Relaxed surfaces of TeO3 (R-3c)

Miller indices refer to the conventional cell with roughly a = 4.9 Å, c = 13.1 Å. A slab's termination, or an adsorbate's site, needn't be the most stable one. Unless it was free, the lattice is the bulk crystal's, which may come from another functional.

A (01-12) slab (18 O and 6 Te atoms), relaxed in r2SCAN with the first 12 atoms held:
24
Lattice="4.9447 0 0 0 5.2112 0 0 0 25.0074" pbc="T T F"
O 4.044 1.88 10.712
O 3.373 4.486 10.712
Te 0 0.26 11.198
Te 2.472 2.865 11.198
O 1.571 1.244 11.684
O 0.901 3.85 11.684
O 4.274 0.389 12.989
O 3.143 2.995 12.989
O 0.901 2.14 14.295
O 1.571 4.746 14.295
Te 0 0.519 14.781
Te 2.472 3.125 14.781
O 1.631 4.282 7.126
Te 4.875 0.009 7.609
Te 2.401 2.547 7.639
O 4.145 3.395 7.702
O 3.323 0.914 8.337
O 0.663 0.089 9.392
O 1.775 2.796 9.414
O 4.028 4.115 15.259
O 3.41 1.545 15.387
O 1.723 3.472 16.639
O 0.627 0.337 16.714
O 1.846 4.875 16.847

A (01-15) slab (60 O and 20 Te atoms), relaxed in r2SCAN:
80
Lattice="4.9447 0 0 0 16.7265 0 0 0 25.4212" pbc="T T F"
O 0.027 1.355 6.344
O 3.266 5.176 7.265
O 0.268 8.13 7.447
Te 2.542 10.324 7.635
O 0.96 3.821 7.839
O 3.149 12.061 7.827
Te 0.019 2.225 7.875
O 0.751 10.643 7.982
O 4.323 7.568 8.105
O 1.739 15.691 8.241
O 3.273 2.684 8.487
Te 0.049 12.911 8.717
Te 2.564 4.556 8.798
O 4.03 14.503 9.027
O 1.568 6.179 9.084
O 3.169 9.656 9.326
O 0.749 1.389 9.355
O 1.569 13.446 9.835
Te 2.41 15.178 9.843
O 4.108 5.09 9.855
O 3.409 0.142 10.09
Te 0.055 6.756 10.088
O 0.905 8.475 10.201
O 4.3 12.071 10.317
O 1.846 3.834 10.447
O 3.37 7.466 10.815
O 0.908 15.868 10.898
Te 2.493 9.169 11.041
Te 4.913 0.76 11.064
O 1.579 10.844 11.167
O 4.052 2.477 11.258
O 3.153 14.576 11.581
O 0.74 6.177 11.735
O 1.561 1.5 11.858
O 4.058 9.869 11.88
Te 0.012 11.568 12.035
Te 2.491 3.14 12.179
O 0.881 13.216 12.429
O 3.374 4.829 12.511
O 4.184 0.159 12.711
O 1.815 8.522 12.711
O 3.374 12.216 12.91
O 0.881 3.828 12.992
Te 2.491 13.904 13.242
Te 0.012 5.476 13.387
O 4.058 7.176 13.541
O 1.561 15.545 13.564
O 0.74 10.867 13.686
O 3.153 2.469 13.84
O 4.052 14.567 14.163
O 1.579 6.201 14.255
Te 2.493 7.876 14.381
Te 4.913 16.284 14.357
O 0.908 1.176 14.524
O 3.37 9.578 14.607
O 1.846 13.211 14.974
O 4.3 4.973 15.105
O 0.905 8.57 15.22
O 3.409 0.176 15.332
Te 0.055 10.289 15.333
Te 2.41 1.866 15.578
O 1.569 3.598 15.586
O 4.108 11.954 15.566
O 3.169 7.388 16.095
O 0.749 15.655 16.066
O 1.568 10.865 16.337
O 4.03 2.541 16.395
Te 2.564 12.489 16.623
Te 0.049 4.133 16.704
O 3.273 14.361 16.934
O 1.739 1.354 17.181
O 4.323 9.476 17.316
O 0.751 6.401 17.439
Te 0.019 14.819 17.547
O 3.149 4.983 17.594
O 0.96 13.223 17.582
Te 2.542 6.721 17.786
O 0.268 8.914 17.974
O 3.266 11.869 18.157
O 0.027 15.689 19.078

A (01-12) slab (18 O and 6 Te atoms), relaxed in r2SCAN with the first 8 atoms held:
24
Lattice="4.9447 0 0 0 5.2112 0 0 0 23.7019" pbc="T T F"
O 4.274 0.389 10.712
O 3.143 2.995 10.712
O 0.901 2.14 12.018
O 1.571 4.746 12.018
Te 0 0.519 12.504
Te 2.472 3.125 12.504
O 3.373 1.504 12.989
O 4.044 4.11 12.989
O 1.264 3.371 7.215
O 1.023 4.719 7.196
O 3.966 1.772 8.336
O 3.42 4.379 8.356
Te 4.938 0.153 8.936
Te 2.411 2.875 8.94
O 1.558 1.209 9.275
O 0.901 3.838 9.687
O 0.761 0.621 14.234
O 1.812 3.255 14.353
O 4.065 2.432 15.523
O 3.231 0.005 15.64
Te 4.91 0.81 15.913
Te 2.433 3.421 16.201
O 0.66 4.446 16.65
O 1.305 1.777 16.796

A (11-20) slab (30 O and 10 Te atoms), relaxed in r2SCAN:
40
Lattice="5.2112 0 0 0.5193 7.1649 0 0 0 25.9514" pbc="T T F"
O 4.355 0.654 6.633
O 1.116 2.928 6.633
O 0.389 5.374 7.446
Te 5.147 0.039 8.094
Te 0.323 3.544 8.094
O 3.797 3.996 8.835
O 2.193 6.752 8.835
O 0.13 1.791 8.941
O 1.29 4.118 9.629
O 4.7 6.63 9.629
O 2.735 1.791 9.844
Te 2.584 0.005 10.504
Te 2.887 3.578 10.504
O 2.995 5.374 11.162
O 0.96 0.472 11.388
O 4.51 3.11 11.388
O 3.581 0.485 12.083
O 1.89 3.098 12.083
O 0.389 5.374 12.314
Te 0 0 12.976
Te 0.26 3.582 12.976
O 0.13 1.791 13.638
O 3.84 4.067 13.868
O 2.15 6.68 13.868
O 1.22 4.055 14.564
O 4.77 6.692 14.564
O 2.735 1.791 14.789
Te 2.844 3.587 15.448
Te 3.146 7.16 15.448
O 2.995 5.374 16.107
O 1.03 0.535 16.322
O 4.44 3.047 16.322
O 0.389 5.374 17.011
O 3.537 0.413 17.116
O 1.933 3.169 17.116
Te 5.407 3.621 17.858
Te 0.583 7.126 17.858
O 0.13 1.791 18.505
O 4.614 4.237 19.319
O 1.376 6.511 19.319

A (21-31) slab (84 O and 28 Te atoms), relaxed in r2SCAN:
112
Lattice="10.4223 0 0 -1.8266 11.0281 0 0 0 25.5719" pbc="T T F"
Te 2.909 3.555 7.08
O 2.99 5.315 7.246
O 0.795 7.987 7.316
O 5.13 8.026 7.473
O 7.692 7.502 7.724
O 8.145 3.571 7.916
O 4.534 2.895 7.952
O 9.328 2.932 7.986
O 8.819 6.702 7.955
Te 0.762 10.066 8.115
Te 5.944 10.052 8.12
O 1.611 2.873 8.384
O 5.824 5.202 8.4
O 0.329 5.215 8.458
O -0.888 10.947 8.616
O 4.356 10.959 8.619
O 7.168 2.706 8.664
Te 0.274 7.088 8.895
Te 5.99 7.09 8.857
O 3.664 0.241 9.231
O 8.863 0.244 9.235
Te 5.564 3.566 9.44
Te 0.188 3.568 9.501
O 0.54 8.934 9.585
O 6.072 8.907 9.599
O 2.044 6.779 9.668
O 7.295 6.573 10.137
O 3.276 9.139 10.072
O 3.875 4.102 10.212
O 4.631 6.769 10.198
O 8.499 9.074 10.234
Te 5.209 0.014 10.329
O 8.998 4.193 10.349
Te 8.568 11.007 10.328
O 5.415 1.899 10.412
O 0.156 1.887 10.46
O -0.502 6.784 10.627
O 1.308 4.292 10.854
O 6.398 4.286 11.004
Te 3.113 7.519 11.084
O -0.218 10.823 11.331
O 4.997 10.794 11.333
Te 8.334 7.529 11.382
O 2.809 2.134 11.692
O 7.915 2.149 11.744
Te 2.932 4.033 11.893
Te 8.021 4.054 11.991
O 1.562 8.253 11.96
O 2.408 10.938 11.973
O 7.596 10.931 11.991
O 3.018 5.924 12.137
O 6.734 8.243 12.118
O 8.186 5.916 12.419
O 4.128 8.323 12.548
O -1.098 8.427 12.722
Te 2.612 0.557 12.779
Te 7.81 0.552 12.793
O 9.694 3.71 12.85
O 4.468 3.814 13.024
O 0.41 6.22 13.153
O 5.577 6.212 13.435
O 1.862 3.894 13.454
O 1 1.205 13.58
O 6.188 1.199 13.599
O 7.034 3.884 13.611
Te 0.575 8.083 13.581
Te 5.663 8.104 13.679
O 0.68 9.988 13.828
O 5.787 10.002 13.879
O 3.599 1.343 14.239
O 8.813 1.314 14.241
Te 0.262 4.607 14.19
Te 5.482 4.618 14.488
O 2.198 7.85 14.568
O 7.288 7.845 14.717
O 9.097 5.352 14.945
O 8.44 10.249 15.112
Te 0.028 1.13 15.243
Te 5.213 1.094 15.243
O -0.402 7.944 15.223
O 3.181 10.238 15.16
O 0.097 3.063 15.337
O 3.965 5.367 15.374
O 1.301 5.564 15.435
O 4.72 8.034 15.36
O 5.319 2.997 15.5
O 6.551 5.358 15.904
O 2.523 3.23 15.973
O 8.056 3.203 15.987
Te 3.032 8.571 16.132
Te 8.408 8.569 16.071
O 1.559 0.864 16.337
O 6.759 0.868 16.341
Te 2.606 5.047 16.715
Te 8.322 5.048 16.676
O 1.428 9.431 16.908
O 4.24 1.177 16.953
O 9.483 1.189 16.956
O 8.267 6.922 17.114
O 2.772 6.934 17.171
O 6.984 9.263 17.187
Te 2.652 2.085 17.452
Te 7.834 2.07 17.457
O -0.223 5.435 17.617
O -0.732 9.205 17.586
O 4.062 9.242 17.619
O 0.451 8.566 17.656
O 0.904 4.634 17.848
O 3.466 4.11 18.098
O 7.801 4.15 18.256
O 5.605 6.821 18.326
Te 5.687 8.582 18.492

A (02-21) slab (60 O and 20 Te atoms), relaxed in r2SCAN:
80
Lattice="4.9447 0 0 0 17.6705 0 0 0 24.9143" pbc="T T F"
O 3.975 12.8 6.808
O 2.259 3.45 6.908
O 3.729 2.864 7.227
Te 2.405 13.655 7.195
O 4.154 17.015 7.696
O 0.874 1.289 8.09
O 3.182 9.809 8.104
Te 4.902 11.04 8.117
O 1.623 12.25 8.134
O 1.42 7.411 8.157
Te 2.372 2.304 8.431
O 3.173 14.52 8.719
O 1.108 6.177 8.784
O 1.537 16.54 9.209
Te 4.842 17.561 9.247
O 3.958 7.663 9.355
Te 2.362 8.733 9.404
O 0.801 9.846 9.392
O 3.365 1.219 9.549
O 4.254 12.036 9.634
O 1.795 3.476 9.745
O 0.889 14.15 10.168
O 3.531 5.298 10.309
Te 2.451 15.263 10.315
Te 0.054 6.567 10.483
O 3.991 16.38 10.499
O 0.631 0.86 10.804
O 1.568 7.685 10.8
O 3.138 9.693 10.883
O 1.566 11.772 11.287
Te 4.932 12.843 11.264
O 4.055 3.001 11.386
O 3.35 13.937 11.355
Te 2.525 4.141 11.46
O 0.953 5.18 11.489
O 1.729 16.104 11.884
O 4.261 7.284 12.092
O 1.602 2.763 12.433
O 4.073 11.571 12.385
O 3.342 0.617 12.481
Te 0 1.69 12.457
O 0.872 9.48 12.529
Te 2.472 10.525 12.457
O 0.683 13.766 12.822
O 3.216 4.947 13.031
O 3.992 15.87 13.425
O 0.89 0.379 13.528
Te 2.42 16.91 13.454
O 1.594 7.113 13.56
O 3.379 9.279 13.627
Te 0.013 8.208 13.65
O 1.807 11.357 14.032
O 4.313 2.52 14.11
O 3.377 13.365 14.114
O 0.954 4.67 14.416
Te 4.891 14.483 14.431
Te 2.493 5.788 14.599
O 1.413 15.752 14.605
O 4.055 6.901 14.746
O 3.149 17.574 15.169
O 0.691 9.014 15.281
O 1.58 2.161 15.366
O 4.143 11.204 15.523
Te 2.583 12.317 15.51
O 0.987 13.387 15.56
Te 0.103 3.49 15.667
O 3.408 4.511 15.706
O 3.837 14.873 16.13
O 1.772 6.531 16.195
Te 2.573 1.076 16.483
O 4.071 2.091 16.824
O 3.322 8.8 16.781
Te 0.043 10.01 16.798
O 1.763 11.241 16.81
O 3.525 13.639 16.757
O 0.79 4.036 17.218
O 1.216 0.516 17.687
Te 2.54 7.396 17.719
O 2.686 17.6 18.006
O 0.97 8.25 18.106

A (10-10) slab (48 O and 16 Te atoms), relaxed in r2SCAN:
64
Lattice="4.9447 0 0 0 13.0788 0 0 0 24.5182" pbc="T T F"
O 3.161 2.745 6.024
O 1.784 9.285 6.024
O 0.73 5.579 7.218
O 4.215 12.119 7.218
O 0.87 1.119 7.294
O 4.075 7.659 7.294
Te 2.394 2.141 7.492
Te 2.55 8.681 7.492
Te 0.066 6.42 8.632
Te 4.879 12.959 8.632
O 3.4 1.215 8.727
O 1.722 3.4 8.691
O 1.545 7.755 8.727
O 3.222 9.939 8.691
O 3.357 5.433 8.834
O 1.587 11.973 8.834
O 0.664 1.074 10.029
O 4.28 7.613 10.029
O 0.903 5.478 10.102
O 4.042 12.018 10.102
O 4.035 3.301 10.239
Te 2.473 4.418 10.189
O 0.91 9.84 10.239
Te 2.472 10.957 10.189
O 1.579 3.232 11.401
O 3.365 9.772 11.401
Te 0.001 2.144 11.486
Te 4.944 8.683 11.486
O 3.159 5.467 11.611
O 1.785 12.006 11.611
O 3.36 1.095 11.696
O 1.585 7.634 11.696
O 0.887 1.085 12.822
O 4.058 7.625 12.822
O 4.258 3.253 12.907
O 0.687 9.792 12.907
Te 2.474 0.036 13.032
Te 2.471 6.575 13.032
O 0.893 5.487 13.117
O 4.052 12.026 13.117
Te 4.944 4.301 14.33
O 3.382 5.419 14.28
Te 0 10.841 14.33
O 1.563 11.958 14.28
O 1.569 3.241 14.416
O 3.375 9.78 14.416
O 3.137 1.106 14.489
O 1.808 7.646 14.489
O 4.06 3.286 15.684
O 0.885 9.825 15.684
O 0.927 0.964 15.791
O 0.75 5.319 15.827
O 4.018 7.504 15.791
O 4.195 11.859 15.827
Te 2.406 2.299 15.886
Te 2.538 8.839 15.886
Te 4.867 0.038 17.026
Te 0.078 6.578 17.026
O 3.342 1.061 17.224
O 1.603 7.6 17.224
O 1.743 3.14 17.3
O 3.202 9.679 17.3
O 4.256 5.974 18.494
O 0.688 12.513 18.494

A (11-26) slab (84 O and 28 Te atoms), relaxed in r2SCAN:
112
Lattice="7.1837 0 0 0.3767 15.7183 0 0 0 26.592" pbc="T T F"
O 3.651 2.858 6.642
O 7.231 2.144 6.992
O 6.371 10.901 7.765
O 2.202 11.219 7.834
O 5.241 6.868 8.252
O 0.703 13.495 8.302
Te 3.804 3.13 8.38
Te 0.196 3.178 8.419
O 5.578 3.867 8.365
Te 4.093 10.981 8.431
O 0.665 5.037 8.582
O 6.399 7.506 8.62
O 3.465 15.285 8.612
Te 0.566 11.587 8.713
O 4.458 12.763 8.701
O 1.999 2.684 8.867
O 3.358 4.819 9.204
O 2.176 7.066 9.615
O 4.336 1.919 9.761
O 0.954 10.013 9.8
O 5.922 14.832 9.779
Te 0.361 6.366 9.988
Te 4.062 6.431 9.961
Te 4.018 14.299 9.978
O 6.945 2.778 10.233
Te 0.458 14.163 10.186
O 0.7 0.26 10.319
O 3.633 10.759 10.26
O 6.967 12.319 10.26
O 4.457 8.282 10.354
O 2.253 13.478 10.406
O 5.784 5.718 10.486
O 7.249 7.845 11.216
O 0.963 5.219 11.395
O 5.955 10.199 11.391
O 4.643 13.113 11.429
O 3.771 15.609 11.407
O 2.153 2.312 11.466
Te 3.954 1.673 11.644
Te 0.372 1.656 11.65
Te 0.587 9.622 11.659
Te 4.166 9.596 11.717
O 3.569 6.069 11.77
O 5.754 1.052 11.895
O 4.468 3.523 11.862
O 2.372 8.963 11.894
O 7.365 14.047 12.082
O 1.194 11.36 12.193
O 7.154 3.106 12.858
O 3.819 10.989 12.962
O 0.929 0.51 13.066
O 5.963 5.553 13.11
O 4.739 8.404 13.082
Te 4.163 4.892 13.184
O 2.538 13.419 13.169
Te 0.568 4.865 13.285
Te 4.343 12.816 13.307
O 2.372 4.263 13.423
Te 0.747 12.79 13.408
O 3.604 1.453 13.526
O 7.355 9.277 13.51
O 6.131 12.129 13.482
O 1.091 6.692 13.63
O 4.94 14.576 13.734
O 3.716 6.322 14.399
O 4.729 3.635 14.51
O 5.963 0.911 14.697
O 2.539 8.719 14.698
O 0.443 14.158 14.73
O 1.341 11.613 14.822
Te 0.579 0.29 14.948
Te 4.161 0.307 14.942
Te 0.744 8.085 14.875
Te 4.323 8.059 14.933
O 2.757 15.369 15.126
O 1.139 2.073 15.185
O 0.268 4.569 15.163
O 6.139 7.483 15.201
O 3.947 12.462 15.197
O 4.845 9.837 15.376
O 6.31 11.964 16.106
O 2.657 4.204 16.186
O 0.453 9.4 16.238
O 3.834 1.703 16.273
O 5.127 5.362 16.332
O 1.277 6.923 16.332
Te 4.452 3.518 16.406
O 5.149 14.904 16.359
Te 0.893 3.382 16.614
Te 0.848 11.251 16.631
Te 4.549 11.316 16.604
O 0.198 0.045 16.831
O 6.172 2.85 16.813
O 3.957 7.669 16.792
O 2.734 10.615 16.977
O 1.552 12.862 17.388
O 2.912 14.997 17.725
O 0.452 4.919 17.891
Te 4.344 6.094 17.879
O 1.446 2.396 17.98
O 5.695 10.176 17.972
O 4.246 12.645 18.01
Te 0.817 6.701 18.161
O 6.516 13.814 18.227
Te 4.714 14.503 18.173
Te 1.106 14.552 18.212
O 4.208 4.187 18.29
O 6.854 10.813 18.34
O 2.709 6.462 18.758
O 5.723 6.781 18.827
O 4.863 15.538 19.6
O 1.26 14.824 19.95
